Relaxed structures from a DFT study of Ti substituting for W at the (114)[1-10] symmetric tilt grain boundary in C11b WSi2

They can include metastable forms and reference structures, such as a clean host or a free molecule. Learned potentials proposed many of the starting structures, and made any amorphous part.

A slab (Si96TiW47), relaxed in r2SCAN with the first 24 atoms held:
144
Lattice="6.8128 -5.9878 0 6.8128 5.9878 0 0 0 37.21" pbc="T T F"
Si 1.984 0.124 16.901
Si 6.526 0.124 16.901
Si 11.068 0.124 16.901
Si 6.538 -2.527 17.208
Si 4.267 3.461 17.208
Si 8.809 3.461 17.208
W 6.48 -5.102 17.763
W 4.209 0.886 17.763
W 8.751 0.886 17.763
Si 4.564 -1.54 18.155
Si 9.106 -1.54 18.155
Si 6.835 4.448 18.155
Si 7.688 -3.392 19.041
Si 5.416 2.596 19.041
Si 9.958 2.596 19.041
W 2.389 -0.975 19.374
W 6.931 -0.975 19.374
W 11.473 -0.975 19.374
Si 2.749 1.519 19.88
Si 7.291 1.519 19.88
Si 11.833 1.519 19.88
Si 4.812 -1.76 20.519
Si 9.355 -1.76 20.519
Si 7.083 4.228 20.519
Si 6.554 -5.511 6.497
Si 4.283 0.476 6.497
Si 8.825 0.476 6.497
W 2.011 0.801 7.521
W 6.553 0.801 7.521
W 11.095 0.801 7.521
Si 1.988 -1.67 7.926
Si 6.531 -1.67 7.926
Si 11.073 -1.67 7.926
Si 6.547 -4.018 8.268
Si 4.276 1.97 8.268
Si 8.818 1.97 8.268
W 4.268 -0.77 8.922
W 8.81 -0.77 8.922
W 6.539 5.218 8.922
Si 4.272 -3.314 9.293
Si 8.814 -3.314 9.293
Si 6.543 2.674 9.293
Si 1.999 0.068 9.887
Si 6.541 0.068 9.887
Si 11.083 0.068 9.887
W 6.542 -2.485 10.414
W 4.271 3.503 10.414
W 8.813 3.503 10.414
Si 6.541 -5.044 10.833
Si 4.27 0.944 10.833
Si 8.812 0.944 10.833
Si 4.27 -1.641 11.351
Si 8.812 -1.641 11.351
Si 6.541 4.347 11.351
W 8.813 -4.192 11.864
W 6.542 1.796 11.864
W 11.084 1.796 11.864
Si 1.999 -0.77 12.36
Si 6.541 -0.77 12.36
Si 11.083 -0.77 12.36
Si 6.542 -3.347 12.845
Si 4.271 2.64 12.845
Si 8.813 2.641 12.845
W 4.27 0.079 13.333
W 8.812 0.079 13.333
W 13.354 0.079 13.333
Si 4.269 -2.494 13.857
Si 8.811 -2.494 13.857
Si 6.54 3.493 13.857
Si 2 0.923 14.329
Si 6.542 0.923 14.329
Si 11.084 0.923 14.329
W 1.998 -1.63 14.84
W 6.54 -1.629 14.84
W 11.082 -1.63 14.84
Si 6.549 -4.224 15.323
Si 4.278 1.763 15.323
Si 8.82 1.763 15.323
Si 4.258 -0.766 15.773
Si 8.8 -0.766 15.773
Si 6.529 5.222 15.773
W 4.295 -3.345 16.298
W 8.837 -3.345 16.299
W 6.566 2.643 16.298
W 7.212 -5.218 20.925
W 4.941 0.768 20.924
W 9.482 0.768 20.924
Si 7.105 -2.659 21.409
Si 4.833 3.327 21.406
Si 9.376 3.328 21.406
Si 2.625 -0.076 21.88
Si 7.167 -0.079 21.881
Si 11.708 -0.076 21.88
W 4.873 -3.504 22.368
W 9.413 -3.504 22.368
W 7.143 2.482 22.367
Si 4.886 -0.915 22.923
Si 9.434 -0.915 22.923
Si 7.159 5.072 22.915
Si 7.148 -4.347 23.373
Si 4.877 1.632 23.363
Si 9.418 1.632 23.363
W 2.62 -1.788 23.855
W 7.162 -1.786 23.867
W 4.89 4.2 23.855
Si 2.604 0.775 24.378
Si 7.155 0.769 24.382
Si 11.704 0.776 24.377
Si 7.159 3.344 24.841
Si 4.888 -2.638 24.85
Si 9.429 -2.637 24.85
W 0.344 -0.071 25.346
W 4.88 -0.067 25.359
W 9.434 -0.066 25.36
Si 7.157 -3.493 25.891
Si 4.892 2.485 25.852
Si 9.423 2.485 25.852
Si 2.619 -0.915 26.372
Si 7.157 -0.913 26.397
Si 11.696 -0.914 26.373
W 7.158 1.635 26.791
W 2.6 1.653 26.809
W 11.717 1.653 26.809
Si 4.861 -1.812 27.336
Si 9.455 -1.812 27.336
Si 7.158 4.19 27.305
Si 7.157 -5.235 27.887
Si 4.89 0.81 27.933
Si 9.424 0.81 27.934
W 4.933 3.352 28.256
W 9.383 3.352 28.256
Ti 7.158 -2.643 28.455
Si 2.607 0.071 28.93
Si 11.707 0.068 28.929
Si 7.157 0.13 28.986
Si 4.626 -3.567 29.34
Si 2.879 2.422 29.342
Si 7.159 2.446 29.279
W 4.938 -1.114 29.695
W 9.377 -1.112 29.695
W 7.157 4.912 29.683
Si 2.634 -1.444 30.698
Si 11.68 -1.445 30.699
Si 7.158 -1.283 30.824
